Relaxed structures from a DFT study of the 180° domain wall on (10-10) in wurtzite Al0.667Mg0.167Ti0.167N

They can include metastable forms and reference structures, such as a clean host or a free molecule. Learned potentials proposed many of the starting structures, and made any amorphous part.

The alloy with the wall at one place (Al72Mg18N108Ti18), relaxed in r2SCAN+rVV10:
216
Lattice="9.9747 0 -0.0012 0 9.5661 -0.0033 -0.0036 1.5874 24.905" pbc="T T T"
N 2.716 5.421 0.926
Al 4.693 5.525 0.928
N 7.642 5.466 0.888
Al 4.663 8.633 0.919
N 7.718 8.657 0.937
N 2.753 2.277 0.97
Al 4.679 2.282 0.965
N 7.731 2.329 1.011
Al 9.713 2.278 0.996
Mg 9.77 5.512 0.962
Al 9.71 8.654 0.968
N 2.834 8.775 1.027
N 5.28 7.065 1.728
Al 2.181 0.664 1.837
N 5.296 0.717 1.844
Ti 7.183 0.652 1.844
N 5.209 3.897 1.828
Al 7.106 3.974 1.801
Al 7.15 7.023 1.818
N 0.234 0.707 1.854
N 0.305 3.765 1.942
Ti 2.214 3.875 1.888
N 0.154 7.193 1.939
Mg 2.17 7.151 1.925
N 2.769 0.674 3.641
N 7.712 3.942 3.627
N 7.758 0.643 3.698
Al 4.657 0.655 3.669
Al 9.688 0.694 3.689
Al 4.674 3.949 3.68
Al 9.64 3.895 3.706
N 2.79 4.015 3.704
Mg 4.699 7.077 3.692
N 7.693 7.051 3.679
Al 9.624 7.082 3.68
N 2.651 7.073 3.917
N 5.286 2.308 4.502
N 5.293 8.786 4.548
N 0.037 2.297 4.622
Mg 2.125 2.32 4.632
Ti 7.232 2.314 4.56
N 0.208 5.452 4.612
Al 7.127 5.514 4.602
Al 7.103 8.597 4.634
N 0.204 8.695 4.609
N 5.284 5.356 4.709
Al 2.129 5.496 4.685
Ti 2.188 8.681 4.659
Al 9.654 2.326 6.449
N 7.717 2.425 6.412
Al 4.619 5.516 6.447
N 7.745 5.499 6.439
Al 9.673 5.506 6.435
N 7.733 8.545 6.399
Al 9.612 8.621 6.425
Ti 4.643 2.324 6.453
N 2.717 5.456 6.499
N 2.602 8.706 6.537
Mg 4.683 8.677 6.454
N 2.708 2.321 6.607
N 0.266 7.064 7.24
N 0.145 0.712 7.327
N 5.176 0.891 7.316
Al 2.112 0.713 7.421
Mg 7.19 0.657 7.407
N 0.205 3.899 7.401
Al 2.138 3.922 7.424
Ti 7.173 3.95 7.387
N 5.232 6.954 7.422
Al 2.133 7.075 7.378
Al 7.09 7.087 7.358
N 5.247 3.954 7.458
N 2.487 0.729 9.247
Mg 4.579 0.714 9.233
N 2.72 3.931 9.233
N 7.754 3.888 9.249
N 2.689 7.074 9.206
Al 4.632 7.113 9.192
N 7.624 7.074 9.206
Mg 9.696 7.074 9.187
Ti 9.718 0.713 9.271
Al 4.61 3.943 9.27
Al 9.696 3.93 9.253
N 7.788 0.727 9.401
N 5.272 8.6 10.046
Al 2.14 2.34 10.124
Al 7.088 8.671 10.137
Al 7.15 2.306 10.174
N 0.219 2.362 10.189
N 5.279 2.447 10.177
N 0.253 5.413 10.202
Al 2.132 5.516 10.154
N 5.217 5.504 10.184
Ti 7.158 5.54 10.158
N 0.217 8.749 10.233
Al 2.141 8.667 10.155
N 2.791 2.425 11.889
N 2.63 8.59 11.909
Ti 4.686 2.352 11.983
N 7.702 2.419 11.979
Al 9.623 2.351 12.028
N 2.729 5.512 11.981
Al 4.606 5.541 12.031
N 7.747 5.524 12.014
Al 9.684 5.482 11.991
Mg 4.641 8.641 11.956
N 7.702 8.61 11.978
Al 9.647 8.679 12.032
N 0.266 3.904 12.787
Al 2.143 3.927 12.827
Al 2.129 7.111 12.814
Mg 2.159 10.272 12.837
N 5.218 3.961 12.897
Al 7.149 3.96 12.875
N 0.193 7.08 12.883
Al 7.127 7.08 12.898
Ti 7.322 10.269 12.923
N 5.319 10.376 12.923
N 5.262 6.982 12.96
N 9.903 10.304 12.955
N 2.458 3.86 14.71
N 7.22 3.968 14.732
N 2.259 7.126 14.746
Mg 0.26 3.832 14.799
Al 5.29 3.856 14.791
Al 0.308 7.135 14.77
Al 5.314 7.14 14.784
N 7.25 7.14 14.821
N 7.213 10.155 14.789
Al 0.357 10.297 14.84
N 2.268 10.281 14.841
Al 5.305 10.266 14.816
Ti 2.822 5.475 15.603
N 9.657 5.6 15.61
Al 2.808 2.256 15.707
N 4.775 2.283 15.713
N 4.822 5.508 15.658
Ti 7.818 5.502 15.662
Al 2.803 8.729 15.677
N 4.733 8.681 15.692
Al 7.884 8.693 15.696
N 9.742 8.684 15.672
N 9.825 2.189 15.806
Mg 7.836 2.275 15.759
N 2.468 5.363 17.419
N 2.219 8.749 17.442
Al 5.332 2.206 17.543
Al 0.349 8.73 17.504
Al 5.324 8.727 17.503
N 7.236 8.744 17.5
Al 0.365 2.238 17.56
N 2.294 2.268 17.552
N 7.213 5.388 17.585
Mg 0.342 5.451 17.552
Ti 5.213 5.467 17.56
N 7.173 2.261 17.693
Al 2.782 3.823 18.439
N 4.738 3.805 18.435
N 4.974 7.108 18.44
Ti 7.766 7.126 18.448
N 9.59 7.195 18.381
Al 2.804 10.223 18.441
Al 7.874 3.768 18.472
N 9.72 3.755 18.519
Mg 2.808 7.115 18.452
N 4.737 10.23 18.463
N 9.733 10.246 18.48
Al 7.853 10.291 18.493
N 2.254 3.963 20.201
N 2.24 10.126 20.211
Al 0.375 3.8 20.282
Ti 5.28 3.817 20.312
N 7.252 3.825 20.314
Mg 0.365 7.112 20.333
Al 5.267 7.113 20.328
Al 0.368 10.221 20.296
Al 5.337 10.222 20.29
N 7.24 10.23 20.301
N 2.397 7.041 20.393
N 7.239 7.118 20.351
N 4.791 5.454 21.094
Mg 2.76 2.249 21.215
N 4.882 2.244 21.249
Al 7.874 2.203 21.198
N 9.758 2.254 21.221
Al 2.828 5.454 21.152
Ti 7.825 5.46 21.222
Al 2.843 8.643 21.17
N 4.783 8.68 21.228
N 9.68 5.313 21.254
Al 7.858 8.717 21.259
N 9.686 8.786 21.272
N 7.296 2.251 23.032
Al 0.359 5.445 23.043
N 2.286 5.387 23.017
N 2.211 8.616 22.958
Al 0.329 8.68 23.019
Al 0.352 2.246 23.062
Al 5.341 2.229 23.103
N 2.154 2.401 23.105
Mg 5.257 5.472 23.089
N 7.338 5.498 23.073
N 7.253 8.627 23.056
Al 5.347 8.698 23.068
N 9.804 7.047 23.81
Al 2.874 3.812 23.934
Ti 2.751 7.086 23.898
N 4.658 7.181 23.943
Al 7.802 10.198 23.936
Mg 2.785 10.295 23.949
N 4.812 3.756 24.024
Ti 7.769 3.868 23.962
N 9.692 3.877 23.983
Al 7.911 7.107 23.955
N 4.939 10.247 23.965
N 9.726 10.244 23.97

The alloy with the wall at one place (Al72Mg18N108Ti18), relaxed in r2SCAN+rVV10:
216
Lattice="9.9747 0 -0.0053 0 9.5661 -0.0024 -0.0137 1.5898 24.9123" pbc="T T T"
N 2.703 2.384 0.931
Al 4.619 2.385 0.938
Al 9.706 2.359 0.931
N 7.752 5.389 0.9
N 2.652 8.636 0.923
Mg 9.791 8.649 0.928
N 7.618 8.808 0.852
N 7.728 2.35 0.955
N 2.735 5.507 1.041
Al 4.608 5.542 1.022
Al 9.684 5.505 0.955
Al 4.604 8.63 0.984
Ti 2.192 0.743 1.808
N 5.127 0.738 1.816
Ti 7.12 0.716 1.782
N 0.351 0.838 1.779
N 0.242 3.924 1.817
Al 7.096 3.921 1.825
N 5.222 3.916 1.86
Al 2.145 3.97 1.857
Al 2.13 7.021 1.911
N 5.118 7.113 1.904
Mg 7.169 7.095 1.885
N 0.242 6.968 1.962
N 2.713 3.967 3.624
N 7.695 4.007 3.618
Al 9.643 4.004 3.62
N 2.766 0.586 3.67
N 7.53 0.609 3.676
Mg 9.693 0.563 3.661
Ti 4.707 0.729 3.743
Al 4.588 3.924 3.688
Al 4.596 7.01 3.685
N 2.72 7.059 3.736
Al 9.645 7.02 3.759
N 7.762 7.053 3.839
N 9.727 2.381 4.533
Mg 2.056 2.33 4.623
N 5.124 2.333 4.618
Ti 7.722 2.337 4.585
Al 2.15 5.451 4.625
N 5.219 5.474 4.613
Al 7.11 5.509 4.638
Al 2.141 8.595 4.63
N 5.233 8.594 4.611
Al 7.152 8.577 4.622
N 0.238 5.45 4.654
N 0.281 8.525 4.715
N 2.772 5.357 6.379
Al 4.614 5.415 6.438
N 2.816 8.758 6.39
Al 4.552 2.341 6.458
N 7.626 2.318 6.504
N 7.683 5.422 6.451
Al 9.624 5.464 6.475
Ti 4.672 8.628 6.473
N 7.658 8.626 6.454
Al 9.645 8.577 6.475
N 2.66 2.255 6.573
Mg 9.766 2.311 6.578
N 5.271 0.72 7.263
N 0.209 0.515 7.415
Al 2.101 0.664 7.375
Ti 7.181 0.7 7.352
Al 2.141 3.897 7.37
N 5.209 3.867 7.376
Al 7.086 3.908 7.397
N 0.05 7.036 7.413
Mg 2.131 7.019 7.386
N 5.243 7.002 7.388
Al 7.171 6.99 7.357
N 0.274 4.032 7.459
N 2.786 3.805 9.149
N 2.582 0.617 9.207
Al 9.693 0.646 9.195
N 7.723 0.723 9.234
Al 4.655 3.866 9.229
N 7.706 3.871 9.186
Al 9.619 3.947 9.197
Al 4.619 7.026 9.249
N 7.677 7.03 9.201
Al 9.622 7.008 9.232
Mg 4.631 0.691 9.267
N 2.809 7.194 9.264
N 0.205 2.291 9.946
Ti 2.129 2.271 10.048
Al 7.149 2.342 10.12
N 5.279 2.365 10.141
Al 7.157 5.422 10.089
Mg 2.191 5.5 10.119
N 5.235 5.462 10.077
Al 2.089 8.614 10.1
Ti 7.22 8.629 10.14
N 0.028 5.473 10.192
N 0.1 8.627 10.175
N 5.348 8.55 10.165
N 2.276 2.179 11.942
Mg 0.136 2.301 12.02
Al 5.336 2.343 12.001
N 7.335 2.277 12.02
Al 5.221 5.427 11.98
Al 0.342 5.455 12.045
N 7.218 5.453 11.999
N 2.215 8.644 12.024
N 2.176 5.574 12.104
Al 5.277 8.648 12.051
Al 0.281 8.652 12.066
N 7.233 8.685 12.109
N 4.817 3.869 12.807
Mg 2.799 3.898 12.944
Al 2.797 7.042 12.905
Ti 7.761 7.007 12.921
N 4.745 7.071 12.889
N 9.651 7.078 12.948
Ti 2.771 10.269 12.908
N 4.769 10.264 12.903
Al 7.848 10.301 12.934
Al 7.818 3.877 12.962
N 9.685 3.998 13.007
N 9.684 10.129 13.007
Al 5.239 7.036 14.722
N 2.154 7.065 14.694
N 7.221 10.316 14.747
N 2.182 10.382 14.733
Al 0.284 3.892 14.783
Mg 5.272 3.864 14.755
N 7.337 3.877 14.771
N 7.207 7.002 14.787
Al 0.298 7.059 14.776
Al 0.303 10.293 14.767
Al 5.29 10.302 14.761
N 2.174 3.84 14.938
N 4.565 5.582 15.592
N 4.905 8.662 15.594
Al 7.816 2.348 15.672
N 9.698 2.264 15.69
Al 7.843 5.387 15.732
Ti 2.723 5.5 15.692
N 9.757 5.514 15.695
Mg 2.788 8.696 15.693
Ti 7.712 8.683 15.658
N 9.671 8.679 15.722
N 4.682 2.152 15.773
Al 2.805 2.287 15.754
N 7.259 5.392 17.45
Al 0.324 2.341 17.495
Al 5.25 2.303 17.537
N 7.202 2.295 17.516
Al 0.305 5.46 17.527
Mg 5.242 5.455 17.519
Ti 5.172 8.708 17.514
N 7.176 8.771 17.493
N 2.207 2.279 17.568
N 2.236 5.487 17.627
Al 0.364 8.679 17.556
N 2.229 8.73 17.66
N 9.674 3.877 18.307
Al 7.809 3.94 18.391
N 9.85 7.088 18.421
N 4.637 7.224 18.388
N 4.693 3.754 18.498
Al 2.823 3.855 18.504
Mg 7.766 7.011 18.473
Al 2.749 7.114 18.498
Al 2.769 10.31 18.503
N 4.715 10.314 18.532
Ti 7.763 10.313 18.455
N 9.689 10.287 18.459
Mg 0.299 3.902 20.253
N 2.313 3.859 20.297
Al 5.225 3.907 20.279
N 7.234 3.938 20.262
Ti 0.248 7.093 20.307
N 2.212 7.104 20.349
Mg 5.294 7.094 20.327
Al 0.331 10.315 20.322
N 2.218 10.328 20.315
N 7.173 10.264 20.314
N 7.345 7.127 20.43
Al 5.223 10.309 20.353
N 4.673 5.403 21.146
Al 2.831 2.343 21.225
Ti 7.73 2.348 21.232
Al 2.834 5.426 21.207
Al 7.79 5.539 21.22
Al 2.77 8.732 21.229
Al 7.819 8.679 21.222
N 9.719 8.757 21.206
N 9.601 2.227 21.264
N 4.775 2.306 21.273
N 9.685 5.568 21.277
N 4.654 8.81 21.283
N 2.218 2.32 23.049
N 2.199 5.394 22.989
Mg 5.245 5.481 23.047
Al 0.337 8.744 23.048
N 2.195 8.805 22.99
N 7.237 8.807 23.033
Al 0.326 2.315 23.072
Al 5.265 2.349 23.11
N 7.186 2.359 23.099
Al 0.339 5.485 23.063
N 7.335 5.457 23.064
Ti 5.263 8.75 23.101
N 9.709 10.302 23.826
Al 2.806 3.909 23.9
N 9.722 3.9 23.946
Mg 2.719 7.099 23.939
Ti 7.712 7.08 23.949
N 9.731 7.132 23.928
Al 2.738 10.299 23.917
Al 7.859 10.353 23.927
N 4.696 3.817 24.033
Al 7.823 3.919 23.962
N 4.692 10.346 24.015
N 4.945 7.226 24.085

The alloy with the wall at one place (Al72Mg18N108Ti18), relaxed in r2SCAN+rVV10:
216
Lattice="9.9747 0 0 0 9.5661 0 -0.0268 1.5837 24.9127" pbc="T T T"
N 2.705 2.385 0.932
Al 4.622 2.386 0.939
Al 9.709 2.361 0.938
N 7.756 5.391 0.9
N 2.655 8.639 0.926
Mg 9.794 8.652 0.935
N 7.621 8.811 0.852
N 7.731 2.352 0.954
N 2.736 5.508 1.043
Al 4.61 5.544 1.021
Al 9.687 5.507 0.963
Al 4.608 8.633 0.984
Ti 2.196 0.746 1.813
N 5.129 0.74 1.817
Ti 7.123 0.718 1.782
N 0.355 0.841 1.783
N 0.244 3.925 1.819
Al 7.099 3.922 1.823
N 5.224 3.918 1.858
Al 2.147 3.969 1.859
Al 2.132 7.024 1.911
N 5.121 7.114 1.901
Mg 7.173 7.097 1.883
N 0.245 6.971 1.963
N 2.715 3.964 3.626
N 7.699 4.008 3.615
Al 9.646 4.004 3.63
N 2.771 0.594 3.678
N 7.536 0.613 3.674
Mg 9.698 0.566 3.673
Ti 4.715 0.736 3.745
Al 4.592 3.927 3.687
Al 4.599 7.012 3.682
N 2.723 7.062 3.737
Al 9.65 7.024 3.769
N 7.766 7.054 3.837
Mg 2.053 2.333 4.635
N 5.142 2.343 4.612
Ti 7.723 2.34 4.585
N 9.728 2.382 4.55
Al 2.152 5.451 4.62
N 5.218 5.477 4.61
Al 7.106 5.511 4.63
Al 2.147 8.6 4.63
N 5.239 8.595 4.598
Al 7.156 8.58 4.615
N 0.242 5.453 4.654
N 0.289 8.528 4.725
N 2.78 5.356 6.376
Al 4.623 5.421 6.447
N 7.68 5.415 6.435
N 7.668 8.638 6.442
N 2.832 8.753 6.393
N 7.631 2.325 6.508
Al 4.57 2.353 6.455
Al 9.602 5.456 6.478
Ti 4.694 8.623 6.466
Al 9.643 8.589 6.495
N 2.695 2.262 6.585
Mg 9.735 2.294 6.609
N 5.27 0.723 7.213
Ti 7.191 0.7 7.348
Al 2.133 3.896 7.339
Mg 2.132 7.023 7.328
Al 7.278 6.999 7.348
N 0.235 0.515 7.425
Al 2.138 0.665 7.356
N 5.207 3.873 7.365
Al 7.109 3.911 7.373
N 0.248 4.022 7.42
N 5.267 7.006 7.365
N 9.92 7.029 7.42
N 2.239 3.817 9.228
N 2.311 0.629 9.266
Al 0.332 0.666 9.275
Mg 5.135 0.67 9.278
N 7.306 0.703 9.262
Al 0.319 3.901 9.265
Al 5.299 3.913 9.282
N 7.241 3.871 9.259
Al 0.312 7.028 9.272
Al 5.291 7.02 9.289
N 7.267 7.043 9.259
N 2.139 7.175 9.298
N 9.719 2.272 10.007
Ti 2.811 2.304 10.139
Al 7.867 2.328 10.135
Al 7.822 5.422 10.143
N 4.868 5.476 10.149
N 4.724 2.386 10.195
Mg 2.802 5.523 10.187
N 9.697 5.459 10.204
N 4.722 8.526 10.225
Al 2.819 8.589 10.159
Ti 7.765 8.657 10.154
N 9.674 8.664 10.227
N 2.29 2.192 11.966
Mg 0.235 2.301 12.003
Al 5.351 2.345 11.984
N 7.295 2.275 11.968
Al 5.274 5.433 11.97
Al 0.348 5.45 12.025
N 7.243 5.465 11.979
N 2.227 8.65 12.018
Al 5.242 8.635 12.002
Al 0.318 8.66 12.049
N 7.185 8.696 12.034
N 2.161 5.578 12.085
N 4.862 3.877 12.814
Al 2.802 7.033 12.918
Ti 7.745 7.03 12.91
N 4.761 7.063 12.912
N 9.643 7.087 12.934
Ti 2.785 10.272 12.935
N 4.77 10.264 12.908
Al 7.837 10.302 12.907
Mg 2.829 3.92 12.963
Al 7.811 3.869 12.955
N 9.685 3.989 12.995
N 9.683 10.131 13
Al 5.241 7.036 14.729
N 2.15 7.062 14.695
N 7.226 10.314 14.731
N 2.176 10.38 14.745
Al 0.283 3.89 14.771
Mg 5.284 3.865 14.763
N 7.348 3.874 14.767
N 7.213 7.005 14.781
Al 0.292 7.059 14.765
Al 0.295 10.292 14.76
Al 5.293 10.301 14.758
N 2.175 3.841 14.939
N 4.564 5.581 15.601
N 4.908 8.664 15.602
Al 7.821 2.344 15.668
N 9.701 2.263 15.693
Al 7.849 5.387 15.726
Ti 2.723 5.499 15.699
N 9.76 5.513 15.693
Mg 2.79 8.692 15.698
Ti 7.713 8.685 15.656
N 9.67 8.677 15.723
N 4.685 2.151 15.774
Al 2.807 2.288 15.758
N 7.263 5.392 17.444
Al 0.326 2.341 17.492
Al 5.251 2.302 17.537
N 7.204 2.294 17.512
Al 0.305 5.46 17.524
Mg 5.244 5.456 17.524
Ti 5.176 8.709 17.518
N 7.18 8.773 17.493
N 2.209 2.28 17.57
N 2.236 5.486 17.631
Al 0.364 8.678 17.553
N 2.229 8.729 17.662
N 9.676 3.877 18.309
Al 7.81 3.94 18.387
N 9.85 7.088 18.424
N 4.638 7.224 18.392
N 4.695 3.754 18.5
Al 2.825 3.855 18.507
Mg 7.767 7.011 18.471
Al 2.751 7.114 18.501
Al 2.771 10.31 18.504
N 4.716 10.315 18.534
Ti 7.765 10.314 18.455
N 9.691 10.287 18.463
Mg 0.3 3.903 20.251
N 2.314 3.86 20.299
Al 5.227 3.907 20.28
N 7.236 3.938 20.26
Ti 0.249 7.094 20.307
Mg 5.296 7.094 20.329
Al 0.333 10.315 20.322
N 2.22 10.328 20.316
N 7.175 10.265 20.314
N 2.213 7.104 20.351
N 7.348 7.128 20.429
Al 5.225 10.31 20.354
N 4.675 5.403 21.147
Al 2.833 2.343 21.226
Ti 7.732 2.349 21.232
Al 2.836 5.426 21.209
Al 7.793 5.54 21.22
Al 2.772 8.733 21.231
Al 7.821 8.68 21.222
N 9.721 8.758 21.212
N 9.603 2.228 21.269
N 4.777 2.306 21.274
N 9.688 5.568 21.282
N 4.656 8.811 21.284
N 2.221 2.321 23.049
N 2.201 5.394 22.99
Mg 5.247 5.482 23.047
Al 0.34 8.745 23.048
N 2.197 8.807 22.992
N 7.239 8.808 23.033
Al 0.329 2.316 23.071
Al 5.267 2.35 23.111
N 7.189 2.36 23.099
Al 0.342 5.486 23.063
N 7.338 5.458 23.063
Ti 5.266 8.751 23.102
N 9.712 10.303 23.832
Al 2.808 3.909 23.901
Mg 2.72 7.1 23.94
Ti 7.718 7.081 23.949
N 9.735 7.132 23.935
Al 2.74 10.301 23.918
Al 7.862 10.354 23.927
N 4.698 3.818 24.033
Al 7.826 3.92 23.961
N 9.726 3.901 23.952
N 4.694 10.347 24.016
N 4.945 7.227 24.084

The alloy with the wall at one place (Al72Mg18N108Ti18), relaxed in r2SCAN+rVV10:
216
Lattice="9.9747 0 0 0 9.5661 0 -0.0268 1.5837 24.9127" pbc="T T T"
N 2.713 2.387 0.935
Al 4.63 2.387 0.942
Al 9.717 2.361 0.939
N 7.763 5.392 0.903
N 2.663 8.638 0.927
Mg 9.802 8.651 0.937
N 7.629 8.81 0.855
N 7.738 2.352 0.958
N 2.745 5.51 1.045
Al 4.619 5.545 1.026
Al 9.694 5.508 0.963
Al 4.615 8.632 0.987
Ti 2.203 0.746 1.812
N 5.137 0.74 1.819
Ti 7.13 0.718 1.785
N 0.361 0.84 1.782
N 0.251 3.926 1.819
Al 7.106 3.924 1.827
N 5.232 3.918 1.864
Al 2.155 3.972 1.86
Al 2.139 7.024 1.915
N 5.128 7.115 1.908
Mg 7.18 7.097 1.888
N 0.252 6.97 1.966
N 2.723 3.969 3.626
N 7.703 4.012 3.62
Al 9.65 4.007 3.627
N 2.776 0.59 3.673
N 7.536 0.611 3.679
Mg 9.699 0.567 3.669
Ti 4.718 0.732 3.746
Al 4.598 3.928 3.691
Al 4.604 7.013 3.688
N 2.728 7.063 3.74
Al 9.654 7.023 3.769
N 7.771 7.055 3.843
N 9.734 2.384 4.539
Mg 2.063 2.334 4.625
N 5.135 2.338 4.62
Ti 7.726 2.341 4.587
Al 2.157 5.453 4.627
N 5.227 5.479 4.616
Al 7.118 5.513 4.644
Al 2.15 8.6 4.633
N 5.241 8.596 4.613
Al 7.159 8.579 4.626
N 0.246 5.452 4.657
N 0.289 8.53 4.718
N 2.777 5.359 6.381
Al 4.621 5.421 6.44
N 2.823 8.765 6.394
Al 4.559 2.345 6.459
N 7.632 2.325 6.505
N 7.689 5.426 6.457
Al 9.628 5.465 6.484
Ti 4.679 8.629 6.474
N 7.666 8.628 6.458
Al 9.651 8.584 6.484
N 2.668 2.26 6.575
Mg 9.769 2.314 6.579
N 5.281 0.721 7.257
N 0.21 0.525 7.421
Al 2.104 0.672 7.382
Ti 7.195 0.705 7.355
Al 2.143 3.901 7.374
N 5.216 3.873 7.375
Al 7.097 3.911 7.407
N 0.053 7.039 7.411
Mg 2.134 7.021 7.385
N 5.252 7.006 7.398
Al 7.183 6.993 7.369
N 0.275 4.03 7.465
N 2.584 0.633 9.211
Mg 4.635 0.684 9.242
N 7.718 0.727 9.236
Al 9.716 0.659 9.213
N 2.782 3.813 9.152
Al 4.658 3.879 9.215
N 7.7 3.871 9.201
Al 9.627 3.939 9.21
N 7.684 7.035 9.217
Al 9.642 7.017 9.233
Al 4.614 7.018 9.252
N 2.801 7.188 9.256
N 0.249 2.295 9.992
Ti 2.162 2.286 10.073
N 5.236 2.365 10.141
Al 7.123 5.42 10.116
N 5.237 5.462 10.111
Al 2.12 8.614 10.125
Ti 7.183 8.638 10.139
Al 7.096 2.35 10.16
N 0.079 5.477 10.187
Mg 2.162 5.507 10.168
N 5.324 8.549 10.22
N 0.168 8.633 10.175
N 2.77 2.208 11.92
Al 4.693 2.322 11.929
N 7.61 2.272 11.952
Mg 9.649 2.333 12.004
Al 4.637 5.448 11.954
N 7.679 5.435 11.951
Al 9.641 5.428 12.005
N 2.736 8.619 11.985
Al 4.642 8.636 12.002
N 7.732 8.721 12.02
Al 9.663 8.654 11.995
N 2.83 5.608 12.057
N 5.22 3.879 12.761
Al 7.087 10.329 12.83
Al 7.114 3.831 12.88
Mg 2.241 3.934 12.93
Al 2.1 7.032 12.855
Ti 7.253 7.023 12.876
N 0.087 7.073 12.885
N 5.33 7.078 12.858
N 0.276 10.14 12.936
N 5.162 10.247 12.867
Ti 2.194 10.254 12.904
N 0.166 3.989 12.986
N 7.331 3.877 14.743
N 2.136 7.053 14.728
N 7.245 10.312 14.738
Al 0.296 3.896 14.801
Mg 5.203 3.863 14.788
Al 0.265 7.047 14.782
Al 5.281 7.048 14.765
N 7.281 7.015 14.817
Al 0.33 10.293 14.821
Al 5.262 10.295 14.773
N 2.234 10.384 14.803
N 2.222 3.844 15.003
Al 7.826 2.35 15.635
N 4.599 5.602 15.601
N 4.902 8.661 15.599
N 9.708 2.267 15.699
Al 7.851 5.371 15.718
Ti 2.75 5.511 15.701
N 9.751 5.501 15.709
Mg 2.806 8.672 15.695
Ti 7.738 8.703 15.652
N 9.691 8.691 15.719
N 4.702 2.148 15.793
Al 2.835 2.286 15.793
N 7.274 5.384 17.444
Al 0.337 2.341 17.505
Al 5.278 2.302 17.55
N 7.225 2.293 17.505
Al 0.32 5.459 17.529
Mg 5.262 5.456 17.532
Ti 5.188 8.711 17.523
N 7.19 8.776 17.493
N 2.219 2.278 17.592
N 2.253 5.49 17.635
Al 0.384 8.679 17.56
N 2.248 8.727 17.667
N 9.691 3.878 18.318
Al 7.825 3.938 18.387
N 9.863 7.09 18.424
N 4.655 7.227 18.396
N 4.708 3.753 18.503
Al 2.836 3.857 18.513
Mg 7.779 7.009 18.465
Al 2.765 7.114 18.507
Al 2.784 10.308 18.513
N 4.732 10.314 18.54
Ti 7.778 10.315 18.454
N 9.706 10.285 18.466
Mg 0.314 3.903 20.258
N 2.328 3.861 20.306
Al 5.239 3.907 20.284
N 7.248 3.936 20.263
Ti 0.259 7.094 20.308
Mg 5.311 7.095 20.333
Al 0.345 10.314 20.326
N 2.232 10.326 20.323
N 7.187 10.265 20.316
N 2.223 7.105 20.355
N 7.363 7.127 20.427
Al 5.239 10.31 20.361
Al 2.844 2.343 21.231
Ti 7.744 2.349 21.234
Al 2.848 5.427 21.213
N 4.687 5.404 21.15
Al 7.804 5.539 21.22
Al 2.783 8.732 21.236
Al 7.833 8.679 21.222
N 9.733 8.757 21.214
N 9.615 2.227 21.272
N 4.788 2.306 21.278
N 9.699 5.569 21.285
N 4.667 8.81 21.289
N 2.211 5.395 22.994
N 2.207 8.806 22.996
N 7.249 8.807 23.034
Al 0.338 2.316 23.075
N 2.23 2.321 23.054
Al 5.278 2.351 23.115
N 7.199 2.36 23.103
Al 0.352 5.487 23.065
Mg 5.258 5.482 23.051
N 7.348 5.459 23.065
Al 0.349 8.745 23.051
Ti 5.276 8.751 23.106
N 9.721 10.302 23.834
Al 2.818 3.91 23.904
Mg 2.73 7.1 23.944
N 9.744 7.133 23.937
Al 2.75 10.3 23.921
Al 7.871 10.354 23.929
N 4.708 3.818 24.037
Al 7.835 3.92 23.964
N 9.734 3.902 23.954
Ti 7.726 7.081 23.951
N 4.704 10.347 24.019
N 4.956 7.227 24.089
